Relaxed structures: Fm-3m Ir(100) on Fd-3m CoCr2O4(100)

5 cells of Ir(100) on 1 of CoCr2O4(100), with [031] along [011]; the film is strained by −3.1% and −3.1% in the plane and +2.4% along its normal. The learned potential PET-MAD placed the film on the substrate, for up to three pairs of terminations. DFT then relaxed up to 6 Å on each side of the interface, with the rest of the substrate held and the rest of the film rigid, and the same atoms of each slab alone.

The interface (9 Co, 18 Cr, 35 Ir and 36 O atoms), relaxed in r2SCAN+rVV10:
98
Lattice="5.8707 0 0 0 5.8707 0 0 0 46.08" pbc="T T F"
O 4.264 0.396 6.918
O 1.461 2.316 7.306
Cr 2.861 1.28 7.388
Co 5.339 0.039 8.388
Cr 1.395 2.934 9.11
O 2.88 4.177 9.24
O 2.974 1.539 9.322
O 5.774 4.269 9.332
O 5.75 1.637 9.469
Cr 4.267 2.959 9.558
Co 2.92 5.746 10.397
O 1.301 2.946 11.277
Cr 0.012 1.48 11.432
O 4.528 2.964 11.436
Cr 0.025 4.402 11.434
O 1.327 5.868 11.521
O 4.547 5.855 11.52
Co 2.854 2.935 12.472
O 0 1.339 13.419
O 0 4.532 13.419
Cr 1.468 0 13.51
Cr 4.403 0 13.51
O 2.935 1.339 13.601
O 2.935 4.532 13.601
Co 0 2.935 14.548
O 1.596 0 15.495
O 4.275 0 15.495
Cr 2.935 1.468 15.586
Cr 2.935 4.403 15.586
O 1.596 2.935 15.676
O 4.275 2.935 15.676
Co 0 0 16.623
O 2.935 1.596 17.57
O 2.935 4.275 17.57
Cr 1.468 2.935 17.661
Cr 4.403 2.935 17.661
O 0 1.596 17.752
O 0 4.275 17.752
Co 2.935 0 18.699
O 1.339 2.935 19.646
O 4.532 2.935 19.646
Cr 0 1.468 19.737
Cr 0 4.403 19.737
O 1.339 0 19.828
O 4.532 0 19.828
Co 2.935 2.934 20.791
O 0.001 1.313 21.697
O 5.87 4.552 21.694
Cr 4.393 0 21.813
Cr 1.477 5.868 21.823
O 2.938 1.334 21.913
O 2.941 4.518 21.972
Co 5.858 2.941 22.735
O 4.261 0.01 23.781
O 1.603 5.865 23.79
Cr 2.947 1.487 23.924
O 1.577 2.94 23.923
Cr 2.955 4.377 23.946
O 4.338 2.922 23.976
Co 5.848 0.23 24.856
Cr 0.14 2.7 25.289
O 2.844 1.369 25.794
O 5.707 4.449 25.78
Ir 2.163 2.601 27.212
Ir 3.397 0.168 27.282
Ir 5.725 1.347 27.328
Ir 4.488 3.721 27.278
Ir 1.088 4.922 27.316
Ir 1.607 0.764 29.24
Ir 3.975 1.968 29.231
Ir 0.458 3.117 29.23
Ir 2.785 4.296 29.196
Ir 5.111 5.48 29.238
Ir 3.38 0.184 31.197
Ir 5.728 1.364 31.174
Ir 2.201 2.542 31.197
Ir 4.547 3.704 31.207
Ir 1.029 4.888 31.199
Ir 1.617 0.775 33.161
Ir 3.965 1.949 33.161
Ir 0.442 3.123 33.161
Ir 2.791 4.297 33.161
Ir 5.139 5.471 33.161
Ir 3.379 0.187 35.131
Ir 5.727 1.361 35.131
Ir 2.204 2.535 35.131
Ir 4.553 3.709 35.131
Ir 1.03 4.883 35.131
Ir 1.62 0.773 37.092
Ir 3.968 1.947 37.092
Ir 0.446 3.121 37.092
Ir 2.794 4.295 37.092
Ir 5.142 5.469 37.092
Ir 3.385 0.185 38.984
Ir 5.733 1.359 38.984
Ir 2.211 2.534 38.984
Ir 4.559 3.708 38.984
Ir 1.036 4.882 38.984

The slab of Fd-3m CoCr2O4(100) alone (9 Co, 18 Cr and 36 O atoms), relaxed in r2SCAN+rVV10:
63
Lattice="5.8707 0 0 0 5.8707 0 0 0 33.6" pbc="T T F"
O 4.264 0.396 7.094
O 1.461 2.316 7.481
Cr 2.861 1.28 7.564
Co 5.339 0.039 8.564
Cr 1.395 2.934 9.285
O 2.88 4.177 9.415
O 2.974 1.539 9.498
O 5.774 4.269 9.508
O 5.75 1.637 9.645
Cr 4.267 2.959 9.733
Co 2.92 5.746 10.573
O 1.301 2.946 11.453
Cr 0.012 1.48 11.608
O 4.528 2.964 11.612
Cr 0.025 4.402 11.61
O 1.327 5.868 11.696
O 4.547 5.855 11.695
Co 2.854 2.935 12.647
O 0 1.339 13.595
O 0 4.532 13.595
Cr 1.468 0 13.686
Cr 4.403 0 13.686
O 2.935 1.339 13.777
O 2.935 4.532 13.777
Co 0 2.935 14.723
O 1.596 0 15.67
O 4.275 0 15.67
Cr 2.935 1.468 15.761
Cr 2.935 4.403 15.761
O 1.596 2.935 15.852
O 4.275 2.935 15.852
Co 0 0 16.799
O 2.935 1.596 17.746
O 2.935 4.275 17.746
Cr 1.468 2.935 17.837
Cr 4.403 2.935 17.837
O 0 1.596 17.928
O 0 4.275 17.928
Co 2.935 0 18.875
O 1.339 2.935 19.822
O 4.532 2.935 19.822
Cr 0 1.468 19.913
Cr 0 4.403 19.913
O 1.339 0 20.003
O 4.532 0 20.003
Co 2.936 2.898 20.959
O 0.002 1.32 21.88
O 0.001 4.536 21.883
Cr 1.46 0.002 21.991
Cr 4.394 0.005 21.984
O 2.912 1.313 22.095
O 2.923 4.53 22.075
Co 0.128 2.914 22.991
O 4.262 5.841 23.928
O 4.309 2.922 23.981
Cr 2.931 4.344 23.977
O 1.599 5.831 24.034
O 1.663 2.941 24.124
Cr 2.944 1.471 24.154
Co 5.843 5.489 25.005
Cr 4.906 2.651 25.766
O 3.486 1.657 25.986
O 5.221 4.312 26.224

The strained slab of Fm-3m Ir(100) alone (35 Ir atoms), relaxed in r2SCAN+rVV10:
35
Lattice="5.8707 0 0 0 5.8707 0 0 0 25.6" pbc="T T F"
Ir 3.487 0.133 6.978
Ir 5.836 1.307 6.977
Ir 2.313 2.482 6.978
Ir 4.661 3.655 6.978
Ir 1.139 4.829 6.978
Ir 1.722 0.721 8.869
Ir 4.071 1.895 8.869
Ir 0.548 3.069 8.868
Ir 2.897 4.243 8.869
Ir 5.245 5.417 8.868
Ir 3.481 0.134 10.831
Ir 5.83 1.308 10.831
Ir 2.307 2.483 10.831
Ir 4.656 3.657 10.831
Ir 1.133 4.831 10.831
Ir 1.719 0.722 12.8
Ir 4.068 1.897 12.8
Ir 0.545 3.071 12.8
Ir 2.893 4.245 12.8
Ir 5.242 5.419 12.8
Ir 3.481 0.135 14.77
Ir 5.83 1.309 14.77
Ir 2.307 2.483 14.77
Ir 4.655 3.657 14.77
Ir 1.133 4.831 14.77
Ir 1.723 0.721 16.731
Ir 4.071 1.895 16.731
Ir 0.548 3.069 16.731
Ir 2.897 4.243 16.731
Ir 5.245 5.417 16.731
Ir 3.487 0.133 18.623
Ir 5.836 1.307 18.623
Ir 2.313 2.481 18.623
Ir 4.662 3.655 18.623
Ir 1.139 4.829 18.623

The interface (9 Co, 18 Cr, 35 Ir and 36 O atoms), relaxed in r2SCAN+rVV10:
98
Lattice="5.8707 0 0 0 5.8707 0 0 0 46.08" pbc="T T F"
O 1.274 0.943 6.775
O 4.358 5.596 6.753
Cr 2.889 0.494 7.118
Co 5.846 0.055 7.81
O 2.992 1.593 8.866
O 2.875 4.175 8.917
O 0.007 4.242 9.043
O 5.824 1.663 9.125
Cr 1.483 2.883 9.062
Cr 4.352 2.994 9.116
Co 2.94 5.802 10.049
O 1.328 2.924 11.025
Cr 5.854 1.473 11.103
O 4.535 2.963 11.05
Cr 0.02 4.411 11.085
O 1.333 0.003 11.181
O 4.54 5.866 11.185
Co 2.923 2.937 12.161
O 0 1.339 13.086
O 0 4.532 13.086
Cr 1.468 0 13.177
Cr 4.403 0 13.177
O 2.935 1.339 13.268
O 2.935 4.532 13.268
Co 0 2.935 14.215
O 1.596 0 15.162
O 4.275 0 15.162
Cr 2.935 1.468 15.253
O 1.596 2.935 15.344
O 4.275 2.935 15.344
Cr 2.935 4.403 15.253
Co 0 0 16.291
O 2.935 1.596 17.238
O 2.935 4.275 17.238
Cr 1.468 2.935 17.329
Cr 4.403 2.935 17.329
O 0 1.596 17.419
O 0 4.275 17.419
Co 2.935 0 18.366
O 1.339 2.935 19.313
O 4.532 2.935 19.313
Cr 0 1.468 19.404
Cr 0 4.403 19.404
O 1.339 0 19.495
O 4.532 0 19.495
Co 2.935 2.947 20.459
O 0 1.341 21.388
O 0 4.536 21.389
Cr 1.469 0.002 21.482
Cr 4.41 0.002 21.506
O 2.947 1.34 21.59
O 2.947 4.538 21.609
Co 0.025 2.944 22.573
O 1.608 0.023 23.448
O 4.244 0.019 23.483
Cr 2.901 1.51 23.535
O 1.658 2.935 23.543
Cr 2.894 4.384 23.587
O 4.262 2.927 23.735
Co 0.014 0.074 24.535
O 0.089 4.354 25.51
Cr 4.853 2.949 25.589
O 0.01 1.452 25.869
Ir 4.623 0.855 27.504
Ir 1.215 2.025 27.537
Ir 3.451 3.243 27.528
Ir 0.015 4.419 27.527
Ir 2.344 5.56 27.598
Ir 0.567 0.288 29.488
Ir 2.913 1.469 29.463
Ir 5.256 2.639 29.479
Ir 1.72 3.805 29.48
Ir 4.1 4.992 29.467
Ir 4.674 0.878 31.448
Ir 1.148 2.056 31.449
Ir 3.494 3.219 31.437
Ir 5.835 4.403 31.442
Ir 2.324 5.574 31.437
Ir 0.561 0.291 33.413
Ir 2.909 1.466 33.413
Ir 5.257 2.64 33.413
Ir 1.735 3.814 33.413
Ir 4.083 4.988 33.413
Ir 4.671 0.878 35.383
Ir 1.149 2.052 35.383
Ir 3.497 3.226 35.383
Ir 5.845 4.4 35.383
Ir 2.323 5.574 35.383
Ir 0.564 0.289 37.344
Ir 2.912 1.464 37.344
Ir 5.261 2.638 37.344
Ir 1.738 3.812 37.344
Ir 4.087 4.986 37.344
Ir 4.677 0.876 39.236
Ir 1.154 2.05 39.236
Ir 3.503 3.224 39.236
Ir 5.851 4.398 39.236
Ir 2.329 5.573 39.236

The slab of Fd-3m CoCr2O4(100) alone (9 Co, 18 Cr and 36 O atoms), relaxed in r2SCAN+rVV10:
63
Lattice="5.8707 0 0 0 5.8707 0 0 0 33.6" pbc="T T F"
O 1.274 0.943 7.274
O 4.358 5.596 7.251
Cr 2.889 0.494 7.617
Co 5.846 0.055 8.309
O 2.992 1.593 9.364
O 2.875 4.175 9.415
O 0.007 4.242 9.542
O 5.824 1.663 9.623
Cr 1.483 2.883 9.561
Cr 4.352 2.994 9.614
Co 2.94 5.802 10.548
O 1.328 2.924 11.524
O 4.535 2.963 11.548
Cr 5.854 1.473 11.601
Cr 0.02 4.411 11.583
O 1.333 0.003 11.68
O 4.54 5.866 11.684
Co 2.923 2.937 12.659
O 0 1.339 13.585
O 0 4.532 13.585
Cr 1.468 0 13.676
Cr 4.403 0 13.676
O 2.935 1.339 13.766
O 2.935 4.532 13.766
Co 0 2.935 14.713
O 1.596 0 15.66
O 4.275 0 15.66
Cr 2.935 1.468 15.751
O 1.596 2.935 15.842
O 4.275 2.935 15.842
Cr 2.935 4.403 15.751
Co 0 0 16.789
O 2.935 1.596 17.736
O 2.935 4.275 17.736
Cr 1.468 2.935 17.827
Cr 4.403 2.935 17.827
O 0 1.596 17.918
O 0 4.275 17.918
Co 2.935 0 18.865
O 1.339 2.935 19.812
O 4.532 2.935 19.812
Cr 0 1.468 19.902
Cr 0 4.403 19.902
O 1.339 0 19.993
O 4.532 0 19.993
Co 2.936 2.933 20.939
O 5.86 1.325 21.87
O 5.865 4.536 21.87
Cr 1.448 5.87 21.986
Cr 4.402 5.859 21.994
O 2.929 1.332 22.086
O 2.918 4.53 22.077
Co 0.066 2.928 22.99
O 1.586 0.01 23.969
Cr 2.917 1.476 24.008
Cr 2.89 4.377 24.016
O 4.234 5.846 23.96
O 1.63 2.901 24.114
O 4.255 2.95 24.096
Co 5.85 0 25.229
Cr 5.482 2.957 25.575
O 5.264 1.388 26.235
O 0.292 4.397 26.219
